Relaxed structures from a DFT study of CH4 adsorbed on Al/Ni-terminated NiAl(110)

They can include metastable forms and reference structures, such as a clean host or a free molecule. Learned potentials proposed many of the starting structures, and made any amorphous part.

A slab (Al32CH4Ni32), relaxed in rev-vdW-DF2 with the first 32 atoms held:
69
Lattice="9.9787 0 0 -3.3262 9.408 0 0 0 25" pbc="T T F"
Ni 0 0 6
Al 2.495 0 6
Ni 4.989 0 6
Al 7.484 0 6
Al -0.832 2.352 6
Ni 1.663 2.352 6
Al 4.158 2.352 6
Ni 6.652 2.352 6
Ni -1.663 4.704 6
Al 0.832 4.704 6
Ni 3.326 4.704 6
Al 5.821 4.704 6
Al -2.495 7.056 6
Ni 0 7.056 6
Al 2.495 7.056 6
Ni 4.989 7.056 6
Al 0.832 1.176 8.037
Ni 3.326 1.176 8.037
Al 5.821 1.176 8.037
Ni 8.316 1.176 8.037
Ni 0 3.528 8.037
Al 2.495 3.528 8.037
Ni 4.989 3.528 8.037
Al 7.484 3.528 8.037
Al -0.832 5.88 8.037
Ni 1.663 5.88 8.037
Al 4.158 5.88 8.037
Ni 6.653 5.88 8.037
Ni -1.663 8.232 8.037
Al 0.832 8.232 8.037
Ni 3.326 8.232 8.037
Al 5.821 8.232 8.037
Ni 0 -0.001 10.028
Ni 4.99 0 10.028
Ni 1.664 2.353 10.027
Ni 6.652 2.352 10.029
Ni -1.663 4.704 10.029
Ni 3.326 4.704 10.029
Ni 0 7.055 10.028
Ni 4.989 7.056 10.029
Al 2.495 0 10.059
Al 7.484 0 10.059
Al -0.832 2.352 10.058
Al 4.158 2.352 10.058
Al 0.832 4.704 10.059
Al 5.821 4.704 10.06
Al -2.495 7.055 10.058
Al 2.495 7.056 10.059
Ni 3.327 1.177 11.98
Ni 8.316 1.176 11.982
Ni 0 3.528 11.982
Ni 4.989 3.527 11.983
Ni 1.663 5.88 11.982
Ni 6.653 5.881 11.983
Ni -1.664 8.231 11.98
Ni 3.326 8.232 11.982
Al 0.832 1.176 12.154
Al 5.821 1.176 12.162
Al 2.494 3.528 12.162
Al 7.484 3.528 12.162
Al -0.831 5.88 12.162
Al 4.158 5.88 12.161
Al 0.831 8.232 12.161
Al 5.82 8.232 12.161
H 2.163 1.109 15.496
H 0.382 1.314 15.462
H -2.228 9.079 15.493
C 1.207 0.703 15.85
H 1.185 0.718 16.947

A slab (Al32CH4Ni32), relaxed in rev-vdW-DF2 with the first 32 atoms held:
69
Lattice="9.9787 0 0 -3.3262 9.408 0 0 0 25" pbc="T T F"
Ni 0 0 6
Al 2.495 0 6
Ni 4.989 0 6
Al 7.484 0 6
Al -0.832 2.352 6
Ni 1.663 2.352 6
Al 4.158 2.352 6
Ni 6.652 2.352 6
Ni -1.663 4.704 6
Al 0.832 4.704 6
Ni 3.326 4.704 6
Al 5.821 4.704 6
Al -2.495 7.056 6
Ni 0 7.056 6
Al 2.495 7.056 6
Ni 4.989 7.056 6
Al 0.832 1.176 8.037
Ni 3.326 1.176 8.037
Al 5.821 1.176 8.037
Ni 8.316 1.176 8.037
Ni 0 3.528 8.037
Al 2.495 3.528 8.037
Ni 4.989 3.528 8.037
Al 7.484 3.528 8.037
Al -0.832 5.88 8.037
Ni 1.663 5.88 8.037
Al 4.158 5.88 8.037
Ni 6.653 5.88 8.037
Ni -1.663 8.232 8.037
Al 0.832 8.232 8.037
Ni 3.326 8.232 8.037
Al 5.821 8.232 8.037
Ni 0 0 10.029
Ni 4.989 0 10.029
Ni 1.663 2.352 10.028
Ni 6.652 2.352 10.028
Ni -1.664 4.703 10.028
Ni 3.327 4.704 10.029
Ni 0.001 7.057 10.027
Ni 4.989 7.056 10.029
Al 2.495 0 10.059
Al 7.484 0 10.059
Al -0.832 2.351 10.058
Al 4.158 2.352 10.059
Al 0.832 4.704 10.059
Al 5.821 4.704 10.059
Al -2.495 7.056 10.058
Al 2.495 7.056 10.059
Ni 3.326 1.176 11.982
Ni 8.316 1.177 11.983
Ni -0.002 3.527 11.98
Ni 4.989 3.528 11.982
Ni 1.663 5.881 11.981
Ni 6.653 5.88 11.982
Ni -1.664 8.232 11.982
Ni 3.326 8.232 11.983
Al 0.832 1.176 12.162
Al 5.821 1.176 12.161
Al 2.494 3.529 12.161
Al 7.483 3.528 12.16
Al -0.832 5.881 12.155
Al 4.158 5.88 12.162
Al 0.831 8.232 12.162
Al 5.821 8.232 12.162
H -0.492 4.137 15.455
H -1.469 5.639 15.493
H 0.322 5.728 15.522
C -0.553 5.156 15.857
H -0.571 5.12 16.953

A slab (Al32CH4Ni32), relaxed in rev-vdW-DF2 with the first 32 atoms held:
69
Lattice="9.9787 0 0 -3.3262 9.408 0 0 0 25" pbc="T T F"
Ni 0 0 6
Al 2.495 0 6
Ni 4.989 0 6
Al 7.484 0 6
Al -0.832 2.352 6
Ni 1.663 2.352 6
Al 4.158 2.352 6
Ni 6.652 2.352 6
Ni -1.663 4.704 6
Al 0.832 4.704 6
Ni 3.326 4.704 6
Al 5.821 4.704 6
Al -2.495 7.056 6
Ni 0 7.056 6
Al 2.495 7.056 6
Ni 4.989 7.056 6
Al 0.832 1.176 8.037
Ni 3.326 1.176 8.037
Al 5.821 1.176 8.037
Ni 8.316 1.176 8.037
Ni 0 3.528 8.037
Al 2.495 3.528 8.037
Ni 4.989 3.528 8.037
Al 7.484 3.528 8.037
Al -0.832 5.88 8.037
Ni 1.663 5.88 8.037
Al 4.158 5.88 8.037
Ni 6.653 5.88 8.037
Ni -1.663 8.232 8.037
Al 0.832 8.232 8.037
Ni 3.326 8.232 8.037
Al 5.821 8.232 8.037
Ni 0.001 0.001 10.028
Ni 4.989 0 10.028
Ni 1.663 2.352 10.029
Ni 6.652 2.353 10.028
Ni -1.663 4.704 10.029
Ni 3.326 4.704 10.029
Ni 0 7.056 10.029
Ni 4.989 7.055 10.028
Al 2.495 0 10.059
Al 7.484 0 10.059
Al -0.831 2.353 10.058
Al 4.158 2.352 10.059
Al 0.832 4.704 10.06
Al 5.821 4.704 10.059
Al -2.494 7.056 10.058
Al 2.494 7.056 10.058
Ni 3.327 1.176 11.982
Ni 8.317 1.177 11.98
Ni 0 3.527 11.983
Ni 4.99 3.528 11.982
Ni 1.664 5.881 11.983
Ni 6.653 5.88 11.982
Ni -1.663 8.232 11.982
Ni 3.326 8.23 11.98
Al 0.832 1.176 12.161
Al 5.822 1.175 12.16
Al 2.495 3.528 12.161
Al 7.484 3.528 12.162
Al -0.831 5.88 12.162
Al 4.158 5.879 12.161
Al 0.832 8.232 12.162
Al 5.822 8.232 12.154
H 8.625 0.281 15.465
H 6.03 8.053 15.498
H 4.248 8.242 15.466
C 5.186 8.666 15.844
H 5.172 8.678 16.94

A slab (Al32CH4Ni32), relaxed in rev-vdW-DF2 with the first 32 atoms held:
69
Lattice="9.9787 0 0 -3.3262 9.408 0 0 0 25" pbc="T T F"
Ni 0 0 6
Al 2.495 0 6
Ni 4.989 0 6
Al 7.484 0 6
Al -0.832 2.352 6
Ni 1.663 2.352 6
Al 4.158 2.352 6
Ni 6.652 2.352 6
Ni -1.663 4.704 6
Al 0.832 4.704 6
Ni 3.326 4.704 6
Al 5.821 4.704 6
Al -2.495 7.056 6
Ni 0 7.056 6
Al 2.495 7.056 6
Ni 4.989 7.056 6
Al 0.832 1.176 8.037
Ni 3.326 1.176 8.037
Al 5.821 1.176 8.037
Ni 8.316 1.176 8.037
Ni 0 3.528 8.037
Al 2.495 3.528 8.037
Ni 4.989 3.528 8.037
Al 7.484 3.528 8.037
Al -0.832 5.88 8.037
Ni 1.663 5.88 8.037
Al 4.158 5.88 8.037
Ni 6.653 5.88 8.037
Ni -1.663 8.232 8.037
Al 0.832 8.232 8.037
Ni 3.326 8.232 8.037
Al 5.821 8.232 8.037
Ni 0 0 10.029
Ni 4.989 -0.001 10.028
Ni 1.663 2.352 10.028
Ni 6.653 2.353 10.028
Ni -1.663 4.704 10.029
Ni 3.326 4.705 10.028
Ni 0 7.056 10.029
Ni 4.989 7.056 10.029
Al 2.494 0 10.058
Al 7.484 0 10.058
Al -0.831 2.352 10.059
Al 4.157 2.352 10.059
Al 0.832 4.704 10.059
Al 5.821 4.705 10.058
Al -2.495 7.056 10.06
Al 2.495 7.056 10.059
Ni 3.326 1.174 11.98
Ni 8.316 1.176 11.982
Ni 0 3.528 11.982
Ni 4.991 3.529 11.98
Ni 1.663 5.88 11.982
Ni 6.652 5.879 11.983
Ni -1.662 8.233 11.983
Ni 3.327 8.232 11.982
Al 0.832 1.176 12.162
Al 5.821 1.176 12.155
Al 2.495 3.527 12.16
Al 7.485 3.528 12.161
Al -0.832 5.88 12.161
Al 4.158 5.88 12.162
Al 0.832 8.231 12.161
Al 5.821 8.232 12.162
H 6 1.01 15.524
H 4.217 1.183 15.477
H 5.256 2.639 15.462
C 5.149 1.621 15.855
H 5.127 1.648 16.951

A slab (Al32CH4Ni32), relaxed in rev-vdW-DF2 with the first 32 atoms held:
69
Lattice="9.9787 0 0 -3.3262 9.408 0 0 0 25" pbc="T T F"
Ni 0 0 6
Al 2.495 0 6
Ni 4.989 0 6
Al 7.484 0 6
Al -0.832 2.352 6
Ni 1.663 2.352 6
Al 4.158 2.352 6
Ni 6.652 2.352 6
Ni -1.663 4.704 6
Al 0.832 4.704 6
Ni 3.326 4.704 6
Al 5.821 4.704 6
Al -2.495 7.056 6
Ni 0 7.056 6
Al 2.495 7.056 6
Ni 4.989 7.056 6
Al 0.832 1.176 8.037
Ni 3.326 1.176 8.037
Al 5.821 1.176 8.037
Ni 8.316 1.176 8.037
Ni 0 3.528 8.037
Al 2.495 3.528 8.037
Ni 4.989 3.528 8.037
Al 7.484 3.528 8.037
Al -0.832 5.88 8.037
Ni 1.663 5.88 8.037
Al 4.158 5.88 8.037
Ni 6.653 5.88 8.037
Ni -1.663 8.232 8.037
Al 0.832 8.232 8.037
Ni 3.326 8.232 8.037
Al 5.821 8.232 8.037
Ni 0 0 10.029
Ni 4.99 0 10.029
Ni 1.663 2.351 10.029
Ni 6.653 2.352 10.029
Ni -1.663 4.703 10.028
Ni 3.327 4.704 10.029
Ni 0.001 7.056 10.028
Ni 4.989 7.056 10.029
Al 2.495 0 10.059
Al 7.484 0 10.059
Al -0.831 2.351 10.059
Al 4.158 2.352 10.059
Al 0.832 4.704 10.058
Al 5.821 4.704 10.059
Al -2.495 7.056 10.059
Al 2.495 7.056 10.059
Ni 3.326 1.175 11.983
Ni 8.316 1.176 11.982
Ni 0 3.528 11.981
Ni 4.99 3.528 11.983
Ni 1.663 5.88 11.981
Ni 6.653 5.879 11.981
Ni -1.662 8.232 11.981
Ni 3.327 8.231 11.982
Al 0.832 1.176 12.162
Al 5.821 1.176 12.161
Al 2.495 3.528 12.161
Al 7.485 3.527 12.161
Al -0.831 5.88 12.155
Al 4.158 5.88 12.162
Al 0.832 8.232 12.161
Al 5.822 8.231 12.162
H -0.112 5.419 15.411
H -1.898 5.484 15.55
H -0.947 7 15.543
C -0.957 5.952 15.866
H -0.873 5.903 16.958
